Relaxed structures: I-4 ZnGa2Se4(100) on I-4 Cu2ZnSnS4(100)

1 cell of ZnGa2Se4(100) on 1 of Cu2ZnSnS4(100), with [010] along [010]; the film is strained by −1.0% and −2.5% in the plane and +1.9% along its normal. The learned potential PET-MAD placed the film on the substrate, for up to three pairs of terminations. DFT then relaxed up to 6 Å on each side of the interface, with the rest of the substrate held and the rest of the film rigid, and the same atoms of each slab alone.

The interface (18 Cu, 14 Ga, 36 S, 28 Se, 9 Sn and 16 Zn atoms), relaxed in r2SCAN+rVV10:
121
Lattice="5.3958 0 0 0 10.7689 0 0 0 57.6" pbc="T T F"
S 3.938 6.584 6.617
S 1.429 9.623 6.553
Sn 2.661 8.156 7.866
Zn 5.148 5.97 8.317
Cu 0.255 10.191 8.259
Cu 2.686 2.675 9.085
S 1.24 1.166 9.411
S 4.138 4.163 9.463
S 4.058 9.38 9.541
S 1.423 6.748 9.561
Cu 2.729 5.372 10.838
Cu 0.019 8.05 10.822
Zn 2.709 10.719 10.835
Sn 0.029 2.676 10.926
S 4.102 6.687 12.137
S 1.262 9.462 12.175
S 3.975 1.28 12.3
S 1.463 4.11 12.272
Cu 0 0 13.564
Cu 2.698 2.692 13.564
Zn 0 5.385 13.564
Sn 2.698 8.077 13.564
S 1.393 1.3 14.834
S 3.968 4.085 14.869
S 1.305 6.684 14.991
S 4.125 9.469 14.957
Zn 2.698 0 16.262
Sn 0 2.692 16.262
Cu 2.698 5.385 16.262
Cu 0 8.077 16.262
S 4.091 6.684 17.532
S 1.27 9.469 17.567
S 4.003 1.3 17.689
S 1.428 4.085 17.654
Cu 0 0 18.96
Cu 2.698 2.692 18.96
Zn 0 5.385 18.96
Sn 2.698 8.077 18.96
S 1.393 1.3 20.23
S 3.968 4.085 20.265
S 1.305 6.684 20.387
S 4.125 9.469 20.352
Zn 2.698 0 21.658
Sn 0 2.692 21.658
Cu 2.698 5.385 21.658
Cu 0 8.077 21.658
S 4.091 6.684 22.928
S 1.27 9.469 22.963
S 4.003 1.3 23.085
S 1.428 4.085 23.05
Cu 0 0 24.355
Cu 2.698 2.692 24.355
Zn 0 5.385 24.355
Sn 2.698 8.077 24.355
S 1.394 1.297 25.62
S 3.963 4.088 25.659
S 4.125 9.469 25.748
S 1.305 6.687 25.784
Sn 5.392 2.689 27.043
Cu 0.002 8.078 27.047
Zn 2.679 10.754 27.05
Cu 2.72 5.41 27.054
S 4.096 6.708 28.339
S 1.433 4.096 28.416
S 1.261 9.456 28.378
S 4.003 1.276 28.464
Cu 2.689 2.679 29.65
Zn 0.064 5.424 29.742
Cu 5.288 10.679 29.749
Sn 2.703 8.091 29.781
Se 1.336 1.319 31.096
Se 4.023 4.04 31.119
S 1.257 6.772 31.196
S 4.118 9.429 31.228
Zn 2.635 5.463 32.544
Ga 2.734 10.733 32.522
Ga 0.002 2.696 32.555
Se 1.277 9.319 33.825
Se 4.15 6.851 33.872
Se 3.944 1.426 33.99
Se 1.424 3.965 34.03
Zn 0.012 0.004 35.331
Ga 5.384 5.389 35.334
Ga 2.696 8.092 35.331
Se 3.968 3.95 36.647
Se 1.451 1.448 36.682
Se 1.245 6.838 36.789
Se 4.121 9.33 36.83
Ga 0.001 2.705 38.138
Zn 2.697 5.406 38.139
Ga 2.698 10.768 38.136
Se 4.146 6.829 39.498
Se 1.279 9.345 39.465
Se 3.948 1.442 39.595
Se 1.42 3.958 39.633
Zn 5.395 0.022 40.959
Ga 0 5.383 40.956
Ga 2.699 8.089 40.957
Se 1.448 1.445 42.318
Se 3.977 3.96 42.284
Se 1.25 6.826 42.415
Se 4.118 9.342 42.452
Ga 0.001 2.705 43.776
Zn 2.697 5.406 43.778
Ga 2.698 10.768 43.775
Se 4.146 6.829 45.137
Se 1.279 9.345 45.104
Se 3.949 1.435 45.235
Se 1.42 3.969 45.267
Ga 5.377 5.387 46.608
Ga 2.688 8.077 46.589
Zn 0.01 10.764 46.596
Se 1.336 1.522 47.946
Se 4.05 3.893 47.928
Se 1.248 6.843 48.072
Se 4.114 9.306 48.124
Ga 3.024 0.409 49.099
Zn 2.373 5.006 49.195
Ga 0.022 2.781 49.686
Se 4.09 1.238 50.945
Se 1.279 4.174 51.046

The strained slab of I-4 ZnGa2Se4(100) alone (14 Ga, 28 Se and 7 Zn atoms), relaxed in r2SCAN+rVV10:
49
Lattice="5.3958 0 0 0 10.7689 0 0 0 33.6" pbc="T T F"
Se 4.131 4.185 6.719
Se 1.296 1.237 6.827
Ga 5.371 2.78 8.074
Zn 3.013 4.984 8.574
Ga 2.367 0.421 8.674
Se 1.286 9.306 9.638
Se 4.145 6.837 9.688
Se 4.062 1.512 9.818
Se 1.341 3.878 9.846
Ga 0.022 5.388 11.154
Ga 2.708 8.074 11.169
Zn 5.378 10.748 11.179
Se 1.448 1.435 12.517
Se 3.977 3.967 12.486
Se 1.249 6.838 12.623
Se 4.117 9.316 12.672
Ga 2.699 -0.001 13.974
Ga 0.001 2.705 13.975
Zn 2.698 5.407 13.977
Se 4.146 6.83 15.336
Se 1.28 9.345 15.303
Se 3.948 1.442 15.433
Se 1.42 3.958 15.471
Zn 0 0.022 16.797
Ga 0.001 5.384 16.794
Ga 2.699 8.09 16.795
Se 3.978 3.961 18.122
Se 1.449 1.445 18.156
Se 1.25 6.827 18.253
Se 4.118 9.343 18.29
Ga 2.699 -0.001 19.613
Ga 0.001 2.705 19.614
Zn 2.698 5.407 19.616
Se 1.28 9.345 20.942
Se 4.146 6.83 20.975
Se 3.949 1.436 21.073
Se 1.42 3.97 21.105
Ga 5.378 5.388 22.446
Ga 2.689 8.077 22.427
Zn 0.011 10.765 22.434
Se 1.336 1.523 23.784
Se 4.05 3.894 23.766
Se 1.248 6.844 23.91
Se 4.114 9.306 23.962
Ga 3.024 0.41 24.937
Zn 2.374 5.007 25.033
Ga 0.023 2.782 25.524
Se 4.09 1.239 26.783
Se 1.28 4.175 26.884

The interface (18 Cu, 14 Ga, 36 S, 28 Se, 9 Sn and 16 Zn atoms), relaxed in r2SCAN+rVV10:
121
Lattice="5.3958 0 0 0 10.7689 0 0 0 57.6" pbc="T T F"
S 1.843 4.797 6.681
S 3.369 6.274 6.785
Sn 2.123 8.341 7.896
Zn 5.387 5.524 8.071
Cu 2.264 3.329 8.271
Cu 0.347 10.395 8.661
S 1.499 1.409 9.204
S 4.068 4.079 9.357
S 4.008 9.297 9.369
S 1.252 6.74 9.58
Cu 2.706 5.37 10.675
Zn 2.773 10.751 10.667
Sn 0.036 2.68 10.759
Cu 5.345 8.118 10.822
S 4.066 6.667 12.026
S 1.294 9.521 12.037
S 1.458 4.083 12.135
S 4.011 1.289 12.152
Cu 0 0 13.432
Cu 2.698 2.692 13.432
Zn 0 5.385 13.432
Sn 2.698 8.077 13.432
S 1.393 1.3 14.702
S 3.968 4.085 14.737
S 4.125 9.469 14.825
S 1.305 6.684 14.859
Zn 2.698 0 16.13
Sn 0 2.692 16.13
Cu 2.698 5.385 16.13
Cu 0 8.077 16.13
S 4.091 6.684 17.4
S 1.27 9.469 17.435
S 1.428 4.085 17.522
S 4.003 1.3 17.557
Cu 0 0 18.828
Cu 2.698 2.692 18.828
Zn 0 5.385 18.828
Sn 2.698 8.077 18.828
S 1.393 1.3 20.098
S 3.968 4.085 20.133
S 4.125 9.469 20.22
S 1.305 6.684 20.255
Zn 2.698 0 21.525
Sn 0 2.692 21.525
Cu 2.698 5.385 21.525
Cu 0 8.077 21.525
S 4.091 6.684 22.796
S 1.27 9.469 22.831
S 1.428 4.085 22.918
S 4.003 1.3 22.953
Cu 0 0 24.223
Cu 2.698 2.692 24.223
Zn 0 5.385 24.223
Sn 2.698 8.077 24.223
S 1.39 1.304 25.486
S 3.967 4.087 25.526
S 4.131 9.466 25.615
S 1.308 6.68 25.653
Zn 2.713 0.017 26.902
Sn 0.025 2.72 26.922
Cu 2.699 5.382 26.924
Cu 5.37 8.046 26.917
S 4.099 6.658 28.214
S 1.268 9.46 28.186
S 3.989 1.343 28.329
S 1.438 4.101 28.337
Cu 0.041 0.058 29.487
Cu 2.832 2.825 29.637
Sn 2.618 8.004 29.576
Zn 5.341 5.292 29.704
Se 1.343 1.42 30.965
Se 4.115 9.517 31.043
S 3.978 4.116 31.079
S 1.34 6.616 31.06
Ga 5.284 2.823 32.337
Ga 2.632 0.103 32.479
Zn 0.096 7.972 32.455
Se 1.4 4.164 33.691
Se 3.928 6.63 33.745
Se 4.161 1.306 33.862
Se 1.26 9.52 33.916
Zn 2.677 2.724 35.194
Ga 5.392 5.382 35.202
Ga 2.716 8.099 35.218
Se 4.121 9.552 36.52
Se 1.239 1.279 36.554
Se 3.957 4.163 36.706
Se 1.438 6.656 36.658
Ga 2.686 0.022 38.01
Ga 5.385 2.728 38.008
Zn 5.386 8.089 38.011
Se 1.408 4.151 39.337
Se 3.937 6.667 39.371
Se 4.135 1.285 39.467
Se 1.267 9.538 39.505
Zn 2.688 2.705 40.831
Ga 5.384 5.407 40.829
Ga 2.687 8.113 40.828
Se 1.239 1.282 42.19
Se 4.106 9.536 42.156
Se 3.965 4.154 42.324
Se 1.437 6.67 42.287
Ga 2.686 0.022 43.648
Ga 5.385 2.728 43.647
Zn 5.386 8.089 43.65
Se 1.408 4.151 44.976
Se 3.937 6.667 45.009
Se 4.134 1.292 45.107
Se 1.268 9.527 45.139
Zn 2.677 2.732 46.468
Ga 5.395 5.419 46.461
Ga 2.706 8.109 46.48
Se 1.352 1.205 47.818
Se 4.033 9.603 47.8
Se 1.439 6.652 47.944
Se 3.969 4.19 47.996
Ga 5.059 2.318 48.971
Zn 0.314 8.49 49.067
Ga 2.665 10.715 49.558
Se 3.994 1.489 50.817
Se 1.408 9.322 50.918
